Relaxed structures: P4/mmm MnPt(001) on I-4 ZnGa2Se4(001)

4 cells of MnPt(001) on 2 of ZnGa2Se4(001), with [1-10] along [110]; the film is strained by −2.1% and −2.1% in the plane and +2.3% along its normal. The learned potential PET-MAD placed the film on the substrate, for up to three pairs of terminations. DFT then relaxed up to 6 Å on each side of the interface, with the rest of the substrate held and the rest of the film rigid, and the same atoms of each slab alone.

The interface (16 Ga, 32 Mn, 32 Pt, 32 Se and 8 Zn atoms), relaxed in r2SCAN+rVV10:
120
Lattice="5.5327 5.5327 0 -5.5327 5.5327 0 0 0 48" pbc="T T F"
Se -4.54 4.588 6.838
Se 2.216 3.913 6.891
Se -1.926 2.103 7.007
Se -0.997 6.466 6.982
Zn 0.11 1.184 7.502
Ga -1.083 8.781 7.514
Ga 2.524 5.883 8.149
Ga -2.643 5.353 8.318
Se -4.093 6.89 9.705
Se -1.266 3.978 9.779
Se 4.04 4.359 9.789
Se 1.175 7.045 9.803
Zn 2.789 2.804 11.215
Ga -0.041 5.501 11.181
Ga -5.482 5.553 11.211
Zn 2.745 8.27 11.195
Se -4.096 4.238 12.647
Se 1.437 4.238 12.647
Se -1.437 6.827 12.647
Se 4.096 6.827 12.647
Ga 0 2.766 13.917
Ga 0 8.299 13.917
Se -1.472 4.204 15.187
Se 4.061 4.203 15.187
Se -4.061 6.862 15.187
Se 1.472 6.862 15.187
Zn 0 0 16.636
Ga -2.766 2.766 16.636
Ga 2.766 2.766 16.636
Zn 0 5.533 16.636
Se -1.329 1.472 18.085
Se 1.329 4.061 18.085
Se -1.329 7.004 18.085
Se 1.329 9.594 18.085
Ga -2.766 5.533 19.355
Ga 2.766 5.533 19.355
Se 1.295 1.437 20.625
Se -1.295 4.096 20.625
Se 1.295 6.97 20.625
Se -1.295 9.628 20.625
Zn -2.768 2.779 22.061
Ga -5.514 5.535 22.085
Ga 0.067 5.495 22.094
Zn -2.731 8.288 22.084
Se 1.097 3.817 23.467
Se -4.039 4.271 23.518
Se 3.889 6.634 23.453
Se -1.409 6.78 23.515
Ga -0.263 8.584 24.656
Zn 1.199 4.558 25.779
Ga 3.994 6.968 25.896
Ga 3.682 4.353 26.112
Se 1.397 7.038 26.198
Se -1.135 3.858 26.362
Se -4.561 4.797 26.995
Se -2 7.258 26.982
Mn -3.183 3.279 28.489
Mn 2.278 3.302 28.486
Mn 2.265 6.009 28.455
Mn 4.972 6.053 28.48
Mn -0.471 8.783 28.542
Mn -0.424 3.22 28.583
Mn -0.518 5.975 28.57
Mn -3.288 6.046 28.683
Pt 0.902 7.409 30.347
Pt 0.889 1.881 30.414
Pt -1.865 4.627 30.423
Pt 0.911 4.645 30.372
Pt 3.664 4.64 30.36
Pt 3.654 7.397 30.362
Pt -1.868 7.411 30.485
Pt 0.895 10.166 30.485
Mn -0.486 3.25 32.289
Mn 2.276 3.268 32.287
Mn -3.252 6.019 32.299
Mn -0.466 6.017 32.282
Mn 2.283 6.022 32.276
Mn 5.035 6.024 32.283
Mn -0.484 8.786 32.291
Mn 2.282 8.766 32.286
Pt -1.866 1.866 34.149
Pt 0.9 1.866 34.149
Pt -4.633 4.633 34.149
Pt -1.866 4.633 34.149
Pt 0.9 4.633 34.149
Pt 3.666 4.633 34.149
Pt -1.866 7.399 34.149
Pt 0.9 7.399 34.149
Mn -0.483 0.483 36.015
Mn -3.249 3.25 36.015
Mn -0.483 3.249 36.015
Mn 2.283 3.25 36.015
Mn -3.249 6.016 36.015
Mn -0.483 6.016 36.015
Mn 2.283 6.016 36.015
Mn -0.483 8.782 36.015
Pt -1.866 1.866 37.882
Pt 0.9 1.866 37.882
Pt -4.633 4.633 37.882
Pt -1.866 4.633 37.882
Pt 0.9 4.633 37.882
Pt 3.666 4.633 37.882
Pt -1.866 7.399 37.882
Pt 0.9 7.399 37.882
Mn -0.483 0.483 39.748
Mn -3.249 3.25 39.748
Mn -0.483 3.249 39.748
Mn 2.283 3.25 39.748
Mn -3.249 6.016 39.748
Mn -0.483 6.016 39.748
Mn 2.283 6.016 39.748
Mn -0.483 8.782 39.748
Pt -1.866 1.866 41.614
Pt 0.9 1.866 41.614
Pt -4.633 4.633 41.614
Pt -1.866 4.633 41.614
Pt 0.9 4.633 41.614
Pt 3.666 4.633 41.614
Pt -1.866 7.399 41.614
Pt 0.9 7.399 41.614

The strained slab of P4/mmm MnPt(001) alone (32 Mn and 32 Pt atoms), relaxed in r2SCAN+rVV10:
64
Lattice="5.5327 5.5327 0 -5.5327 5.5327 0 0 0 26.88" pbc="T T F"
Mn -0.322 2.911 6.913
Mn 2.445 2.911 6.913
Mn -3.088 5.677 6.913
Mn -0.322 5.677 6.913
Mn 2.445 5.677 6.913
Mn 5.211 5.677 6.913
Mn -0.322 8.444 6.913
Mn 2.445 8.444 6.913
Pt 1.062 1.528 8.753
Pt -1.705 4.294 8.753
Pt 1.061 4.294 8.753
Pt 3.828 4.294 8.753
Pt -1.705 7.061 8.753
Pt 1.061 7.061 8.753
Pt 3.828 7.061 8.753
Pt 1.062 9.827 8.753
Mn -0.321 2.911 10.649
Mn 2.445 2.911 10.649
Mn -3.088 5.677 10.649
Mn -0.322 5.677 10.649
Mn 2.445 5.677 10.649
Mn 5.211 5.677 10.649
Mn -0.322 8.444 10.649
Mn 2.445 8.444 10.649
Pt 1.061 1.528 12.507
Pt -1.705 4.294 12.507
Pt 1.062 4.294 12.507
Pt 3.828 4.294 12.507
Pt -1.705 7.06 12.507
Pt 1.062 7.06 12.507
Pt 3.828 7.06 12.507
Pt 1.062 9.827 12.507
Mn -0.322 2.911 14.373
Mn 2.445 2.911 14.373
Mn -3.088 5.677 14.373
Mn -0.322 5.677 14.373
Mn 2.445 5.677 14.373
Mn 5.211 5.677 14.373
Mn -0.322 8.444 14.373
Mn 2.445 8.444 14.373
Pt 1.061 1.528 16.24
Pt -1.705 4.294 16.24
Pt 1.062 4.294 16.24
Pt 3.828 4.294 16.24
Pt -1.705 7.06 16.24
Pt 1.062 7.06 16.24
Pt 3.828 7.06 16.24
Pt 1.062 9.827 16.24
Mn -0.322 2.911 18.106
Mn 2.445 2.911 18.106
Mn -3.088 5.677 18.106
Mn -0.322 5.677 18.106
Mn 2.445 5.677 18.106
Mn 5.211 5.677 18.106
Mn -0.322 8.444 18.106
Mn 2.445 8.444 18.106
Pt 1.061 1.528 19.973
Pt -1.705 4.294 19.973
Pt 1.062 4.294 19.973
Pt 3.828 4.294 19.973
Pt -1.705 7.06 19.973
Pt 1.062 7.06 19.973
Pt 3.828 7.06 19.973
Pt 1.062 9.827 19.973

The interface (16 Ga, 32 Mn, 32 Pt, 32 Se and 8 Zn atoms), relaxed in r2SCAN+rVV10:
120
Lattice="5.5327 5.5327 0 -5.5327 5.5327 0 0 0 48" pbc="T T F"
Se -1.378 4.205 6.741
Se -4.153 6.859 6.743
Ga 2.783 5.561 6.826
Se 1.196 7.089 6.937
Se -1.2 9.527 6.938
Ga -0.213 5.385 8.34
Ga -5.312 5.685 8.346
Zn 2.554 2.568 8.357
Zn -2.559 2.982 8.362
Se -4.074 4.233 9.825
Se 1.421 4.256 9.771
Se -1.457 6.838 9.812
Se 4.109 6.813 9.768
Ga 0 2.767 11.076
Ga -0.002 8.298 11.07
Se -1.472 4.204 12.331
Se 4.061 4.203 12.331
Se -4.061 6.862 12.331
Se 1.472 6.862 12.331
Zn 0 0 13.78
Ga -2.766 2.766 13.78
Ga 2.766 2.766 13.78
Zn 0 5.533 13.78
Se -1.329 1.472 15.229
Se 1.329 4.061 15.229
Se -1.329 7.004 15.229
Se 1.329 9.594 15.229
Ga -2.766 5.533 16.499
Ga 2.766 5.533 16.499
Se 1.295 1.437 17.769
Se -1.295 4.096 17.769
Se 1.295 6.97 17.769
Se -1.295 9.628 17.769
Ga 0 0 19.218
Zn -2.766 2.766 19.218
Zn 2.766 2.766 19.218
Ga 0 5.533 19.218
Se -4.096 4.238 20.667
Se 1.437 4.238 20.667
Se -1.437 6.827 20.667
Se 4.096 6.827 20.667
Ga 0.014 2.749 21.896
Ga 0.027 8.273 21.965
Se -1.352 4.224 23.164
Se -4.145 6.784 23.156
Se 4.062 4.131 23.319
Se 1.567 6.916 23.272
Zn 0.061 5.551 24.64
Ga -2.861 8.172 24.619
Ga -2.808 3.052 24.744
Zn -0.016 11.019 24.775
Se -1.939 6.395 26.012
Se 1.522 4.069 26.222
Se -1.234 1.552 26.305
Ga -3.885 4.616 26.288
Se 0.99 7.388 26.823
Mn 2.693 5.914 28.137
Mn -0.011 0.273 28.215
Mn -0.111 3.102 28.184
Mn 2.682 3.117 28.336
Mn -2.908 3.156 28.318
Mn -2.849 5.881 28.365
Mn -0.142 5.912 28.416
Mn -0.145 8.706 28.474
Pt -1.494 1.745 30.127
Pt 1.254 1.749 30.106
Pt -1.483 4.487 30.131
Pt 1.279 4.516 30.138
Pt 4.022 4.553 30.126
Pt -4.254 4.525 30.225
Pt -1.516 7.281 30.205
Pt 1.291 7.274 30.251
Mn -0.118 0.381 32.045
Mn -0.102 3.126 32.034
Mn 2.646 3.139 32.044
Mn -0.115 5.881 32.05
Mn -2.851 3.131 32.054
Mn -2.875 5.898 32.056
Mn 2.668 5.889 32.055
Mn -0.122 8.673 32.05
Pt -1.491 1.748 33.907
Pt 1.276 1.748 33.907
Pt -4.257 4.514 33.907
Pt -1.491 4.514 33.907
Pt 1.276 4.514 33.907
Pt 4.042 4.515 33.907
Pt -1.491 7.281 33.907
Pt 1.276 7.281 33.907
Mn -0.108 0.365 35.774
Mn -2.874 3.131 35.774
Mn -0.108 3.131 35.774
Mn 2.659 3.131 35.774
Mn -2.874 5.898 35.774
Mn -0.108 5.898 35.774
Mn 2.659 5.898 35.774
Mn -0.108 8.664 35.774
Pt -1.491 1.748 37.641
Pt 1.276 1.748 37.641
Pt -4.257 4.514 37.641
Pt -1.491 4.514 37.641
Pt 1.276 4.514 37.641
Pt 4.042 4.515 37.641
Pt -1.491 7.281 37.641
Pt 1.276 7.281 37.641
Mn -0.108 0.365 39.507
Mn -2.874 3.131 39.507
Mn -0.108 3.131 39.507
Mn 2.659 3.131 39.507
Mn -2.874 5.898 39.507
Mn -0.108 5.898 39.507
Mn 2.659 5.898 39.507
Mn -0.108 8.664 39.507
Pt -1.491 1.748 41.373
Pt 1.276 1.748 41.373
Pt -4.257 4.514 41.373
Pt -1.491 4.514 41.373
Pt 1.276 4.514 41.373
Pt 4.042 4.515 41.373
Pt -1.491 7.281 41.373
Pt 1.276 7.281 41.373
